Relaxed surfaces of Ge4FO7 (Imm2)

Miller indices refer to the conventional cell with roughly a = 5.9 Å, b = 6.3 Å, c = 6.4 Å. A slab's termination, or an adsorbate's site, needn't be the most stable one. Unless it was free, the lattice is the bulk crystal's, which may come from another functional.

A (001) slab (8 F, 32 Ge and 56 O atoms), relaxed in r2SCAN with the first 40 atoms held:
96
Lattice="5.9077 0 0 0 12.5069 0 0 0 26.2829" pbc="T T F"
Ge 0 0 11.3
Ge 0 6.253 11.3
O 1.485 1.224 11.49
O 4.422 1.224 11.49
O 1.485 5.029 11.49
O 4.422 5.029 11.49
O 1.485 7.477 11.49
O 4.422 7.477 11.49
O 1.485 11.283 11.49
O 4.422 11.283 11.49
Ge 2.954 0 11.582
Ge 1.404 3.127 11.584
Ge 4.504 3.127 11.584
Ge 2.954 6.253 11.582
Ge 1.404 9.38 11.584
Ge 4.504 9.38 11.584
O 2.954 3.127 12.693
O 2.954 9.38 12.693
O 0 3.127 12.808
O 0 9.38 12.808
F 0 0 13.475
O 2.954 0 13.538
F 0 6.253 13.475
O 2.954 6.253 13.538
Ge 2.954 3.127 14.562
Ge 2.954 9.38 14.562
Ge 1.55 0 14.846
Ge 4.358 0 14.846
O 1.469 1.903 14.753
O 4.439 1.903 14.753
Ge 0 3.127 14.844
O 1.469 4.351 14.753
O 4.439 4.351 14.753
Ge 1.55 6.253 14.846
Ge 4.358 6.253 14.846
O 1.469 8.156 14.753
O 4.439 8.156 14.753
Ge 0 9.38 14.844
O 1.469 10.604 14.753
O 4.439 10.604 14.753
F 0 0 7.082
F 0 6.253 7.082
O 2.954 0 7.174
O 2.954 6.253 7.174
Ge 2.954 3.129 7.359
Ge 2.954 9.378 7.359
O 1.387 1.91 8.224
O 4.521 1.91 8.224
O 1.387 4.342 8.223
O 4.521 4.342 8.223
O 1.387 8.165 8.223
O 4.521 8.165 8.223
O 1.387 10.597 8.224
O 4.521 10.597 8.224
Ge 1.541 0 8.296
Ge 4.367 0 8.296
Ge 1.541 6.253 8.297
Ge 4.367 6.253 8.297
Ge 0 3.126 8.492
Ge 0 9.381 8.492
O 0 0 9.507
O 0 6.253 9.505
O 2.954 0 9.657
O 2.954 6.253 9.655
O 0 3.124 10.364
F 2.954 3.124 10.365
O 0 9.383 10.364
F 2.954 9.382 10.365
O 0 0 15.914
O 0 6.253 15.876
O 2.954 0 16.035
O 2.954 6.253 15.967
F 2.954 3.105 16.464
F 2.954 9.402 16.464
O 0 3.091 16.74
O 0 9.416 16.74
Ge 0 6.253 17.731
Ge 0 0 17.795
Ge 2.954 0 17.935
O 1.458 1.198 18.01
O 4.45 1.198 18.01
O 1.38 5.055 18.018
O 4.528 5.055 18.018
O 1.38 7.452 18.018
O 4.528 7.452 18.018
O 1.458 11.309 18.01
O 4.45 11.309 18.01
Ge 1.369 3.196 18.184
Ge 4.539 3.196 18.184
Ge 1.369 9.311 18.184
Ge 4.539 9.311 18.184
Ge 2.954 6.253 18.834
O 2.954 3.163 18.992
O 2.954 9.344 18.992
O 0 3.059 19.306
O 0 9.448 19.306

A (100) slab (4 F, 16 Ge and 28 O atoms), relaxed in r2SCAN:
48
Lattice="6.2534 0 0 0 6.5249 0 0 0 25.732" pbc="T T F"
Ge 2.478 1.182 6.733
O 2.431 3.052 7.077
O 0.809 0.294 7.193
O 3.192 1.332 8.593
O 0.023 4.438 8.596
O 3.143 5.186 8.629
Ge 0.233 6.16 8.643
Ge 2.983 3.403 8.668
F 6.204 1.979 8.843
Ge 3.243 0.014 9.758
Ge 6.205 3.32 9.981
O 5.126 6.455 9.988
O 1.885 3.203 10.132
O 4.297 3.24 10.068
O 1.319 6.46 10.093
Ge 0.033 0.062 11.437
O 3.204 1.08 11.424
O 6.241 1.969 11.472
Ge 3.144 2.914 11.452
O 6.249 4.482 11.463
F 3.181 5.212 11.529
Ge 0.026 3.242 12.805
O 1.952 3.168 12.859
O 4.352 3.181 12.864
O 1.225 6.444 12.868
O 5.079 6.431 12.873
Ge 3.153 6.504 12.927
F 0.054 1.95 14.203
O 3.122 1.22 14.269
Ge 3.16 3.324 14.295
O 0.077 4.342 14.307
O 3.114 5.232 14.26
Ge 0.018 6.176 14.28
O 4.446 3.197 15.639
O 5.012 6.465 15.6
O 2 3.192 15.744
O 1.17 6.502 15.664
Ge 3.078 0.057 15.751
Ge 0.116 3.277 15.974
F 3.077 5.241 16.889
Ge 6.11 0.141 17.064
O 3.149 1.176 17.136
O 0.016 1.923 17.103
Ge 3.36 2.897 17.089
O 0.065 4.595 17.139
O 3.936 3.556 18.539
O 5.557 6.314 18.655
Ge 5.605 4.444 18.999
